Relaxed crystal structures

Ne (Fm-3m), relaxed in rev-vdW-DF2:
{"group": "Fm-3m", "cell": {"a": 4.47}, "sites": [["Ne", "4a", 0, 0, 0]]}

Ne63Li (Fm-3m), relaxed in rev-vdW-DF2:
{"group": "Fm-3m", "cell": {"a": 18.277}, "sites": [["Ne", "4a", 0, 0, 0], ["Ne", "8c", 0.25, 0.25, 0.25], ["Ne", "24d", 0, 0.25, 0.25], ["Ne", "24e", 0.2516, 0, 0], ["Ne", "48h", 0, 0.1253, 0.1253], ["Ne", "48i", 0.5, 0.1376, 0.1376], ["Ne", "96k", 0.1265, 0.1265, 0.248], ["Li", "4b", 0.5, 0.5, 0.5]]}

Ne63Tl (Fm-3m), relaxed in rev-vdW-DF2:
{"group": "Fm-3m", "cell": {"a": 18.405}, "sites": [["Ne", "4a", 0, 0, 0], ["Ne", "8c", 0.25, 0.25, 0.25], ["Ne", "24d", 0, 0.25, 0.25], ["Ne", "24e", 0.2523, 0, 0], ["Ne", "48h", 0, 0.1261, 0.1261], ["Ne", "48i", 0.5, 0.1407, 0.1407], ["Ne", "96k", 0.1268, 0.1268, 0.2478], ["Tl", "4b", 0.5, 0.5, 0.5]]}

Ne63Tl (Fm-3m), relaxed in r2SCAN:
{"group": "Fm-3m", "cell": {"a": 17.156}, "sites": [["Ne", "4a", 0, 0, 0], ["Ne", "8c", 0.25, 0.25, 0.25], ["Ne", "24d", 0, 0.25, 0.25], ["Ne", "24e", 0.2543, 0, 0], ["Ne", "48h", 0, 0.1243, 0.1243], ["Ne", "48i", 0.5, 0.1411, 0.1411], ["Ne", "96k", 0.1256, 0.1256, 0.2473], ["Tl", "4b", 0.5, 0.5, 0.5]]}

Ne63Li (Fm-3m), relaxed in r2SCAN:
{"group": "Fm-3m", "cell": {"a": 17.054}, "sites": [["Ne", "4a", 0, 0, 0], ["Ne", "8c", 0.25, 0.25, 0.25], ["Ne", "24d", 0, 0.25, 0.25], ["Ne", "24e", 0.2478, 0, 0], ["Ne", "48h", 0, 0.1251, 0.1251], ["Ne", "48i", 0.5, 0.1387, 0.1387], ["Ne", "96k", 0.1263, 0.1263, 0.2476], ["Li", "4b", 0.5, 0.5, 0.5]]}

Ne63Ag (Fm-3m), relaxed in rev-vdW-DF2:
{"group": "Fm-3m", "cell": {"a": 18.105}, "sites": [["Ne", "4a", 0, 0, 0], ["Ne", "8c", 0.25, 0.25, 0.25], ["Ne", "24d", 0, 0.25, 0.25], ["Ne", "24e", 0.2519, 0, 0], ["Ne", "48h", 0, 0.1245, 0.1245], ["Ne", "48i", 0.5, 0.1356, 0.1356], ["Ne", "96k", 0.1259, 0.1259, 0.2487], ["Ag", "4b", 0.5, 0.5, 0.5]]}

Ne63Br (Fm-3m), relaxed in rev-vdW-DF2:
{"group": "Fm-3m", "cell": {"a": 18.126}, "sites": [["Ne", "4a", 0, 0, 0], ["Ne", "8c", 0.25, 0.25, 0.25], ["Ne", "24d", 0, 0.25, 0.25], ["Ne", "24e", 0.2518, 0, 0], ["Ne", "48h", 0, 0.1248, 0.1248], ["Ne", "48i", 0.5, 0.1353, 0.1353], ["Ne", "96k", 0.126, 0.126, 0.2484], ["Br", "4b", 0.5, 0.5, 0.5]]}

Ne63Cu (Fm-3m), relaxed in rev-vdW-DF2:
{"group": "Fm-3m", "cell": {"a": 17.922}, "sites": [["Ne", "4a", 0, 0, 0], ["Ne", "8c", 0.25, 0.25, 0.25], ["Ne", "24d", 0, 0.25, 0.25], ["Ne", "24e", 0.2497, 0, 0], ["Ne", "48h", 0, 0.1248, 0.1248], ["Ne", "48i", 0.5, 0.1345, 0.1345], ["Ne", "96k", 0.126, 0.126, 0.2482], ["Cu", "4b", 0.5, 0.5, 0.5]]}

Ne63Cl (Fm-3m), relaxed in rev-vdW-DF2:
{"group": "Fm-3m", "cell": {"a": 17.926}, "sites": [["Ne", "4a", 0, 0, 0], ["Ne", "8c", 0.25, 0.25, 0.25], ["Ne", "24d", 0, 0.25, 0.25], ["Ne", "24e", 0.2515, 0, 0], ["Ne", "48h", 0, 0.1239, 0.1239], ["Ne", "48i", 0.5, 0.1319, 0.1319], ["Ne", "96k", 0.1244, 0.1244, 0.2499], ["Cl", "4b", 0.5, 0.5, 0.5]]}

Ne63F (Fm-3m), relaxed in rev-vdW-DF2:
{"group": "Fm-3m", "cell": {"a": 17.764}, "sites": [["Ne", "4a", 0, 0, 0], ["Ne", "8c", 0.25, 0.25, 0.25], ["Ne", "24d", 0, 0.25, 0.25], ["Ne", "24e", 0.2505, 0, 0], ["Ne", "48h", 0, 0.1251, 0.1251], ["Ne", "48i", 0.5, 0.1248, 0.1248], ["Ne", "96k", 0.1245, 0.1245, 0.2502], ["F", "4b", 0.5, 0.5, 0.5]]}
